Relaxed crystal structures

BaCaBiSbO6 (P222), relaxed in r2SCAN:
{"group": "P222", "cell": {"a": 8.358, "b": 8.411, "c": 8.45}, "sites": [["Ba", "1a", 0, 0, 0], ["Ba", "1b", 0.5, 0, 0], ["Ba", "1c", 0, 0.5, 0], ["Ba", "1h", 0.5, 0.5, 0.5], ["Ca", "1d", 0, 0, 0.5], ["Ca", "1e", 0.5, 0.5, 0], ["Ca", "1f", 0.5, 0, 0.5], ["Ca", "1g", 0, 0.5, 0.5], ["Bi", "4u", 0.2523, 0.2496, 0.7411], ["Sb", "4u", 0.2521, 0.2481, 0.2614], ["O", "4u", 0.0231, 0.1971, 0.3082], ["O", "4u", 0.1991, 0.4763, 0.3005], ["O", "4u", 0.2095, 0.2592, 0.0312], ["O", "4u", 0.3023, 0.0159, 0.2475], ["O", "4u", 0.3141, 0.2214, 0.4895], ["O", "4u", 0.4802, 0.3081, 0.2083]]}

CaSb2O6 (P-31m), relaxed in r2SCAN:
{"group": "P-31m", "cell": {"a": 5.257, "c": 5.032}, "sites": [["Ca", "1a", 0, 0, 0], ["Sb", "2d", "1/3", "2/3", 0.5], ["O", "6k", 0.3682, 0, 0.2832]]}

Ca4Sb2O (I4/mmm), relaxed in r2SCAN:
{"group": "I4/mmm", "cell": {"a": 4.685, "c": 16.284}, "sites": [["Ca", "4c", 0, 0.5, 0], ["Ca", "4e", 0, 0, 0.1651], ["Sb", "4e", 0, 0, 0.3608], ["O", "2a", 0, 0, 0]]}

Ba4Sb2O (I4/mmm), relaxed in r2SCAN:
{"group": "I4/mmm", "cell": {"a": 5.275, "c": 18.367}, "sites": [["Ba", "4c", 0, 0.5, 0], ["Ba", "4e", 0, 0, 0.1707], ["Sb", "4e", 0, 0, 0.3624], ["O", "2a", 0, 0, 0]]}

Ba3Sb2O6 (P-1), relaxed in r2SCAN:
{"group": "P-1", "cell": {"a": 6.166, "b": 9.799, "c": 12.159, "alpha": 105.02, "beta": 90.39, "gamma": 107.98}, "sites": [["Ba", "1a", 0, 0, 0], ["Ba", "2i", 0.1498, 0.2753, 0.7886], ["Ba", "2i", 0.2201, 0.3971, 0.2041], ["Ba", "2i", 0.3893, 0.7895, 0.4392], ["Ba", "2i", 0.4866, 0.966, 0.7996], ["Sb", "2i", 0.0453, 0.0986, 0.3777], ["Sb", "2i", 0.2387, 0.4956, 0.583], ["Sb", "2i", 0.3167, 0.6644, 0.9936], ["O", "2i", 0.0102, 0.5654, 0.3223], ["O", "2i", 0.0276, 0.1108, 0.22], ["O", "2i", 0.0664, 0.7487, 0.012], ["O", "2i", 0.2056, 0.9514, 0.3455], ["O", "2i", 0.2663, 0.0384, 0.6386], ["O", "2i", 0.3776, 0.7082, 0.6556], ["O", "2i", 0.3907, 0.68, 0.1516], ["O", "2i", 0.4353, 0.4184, 0.6584], ["O", "2i", 0.4365, 0.1616, 0.0205]]}
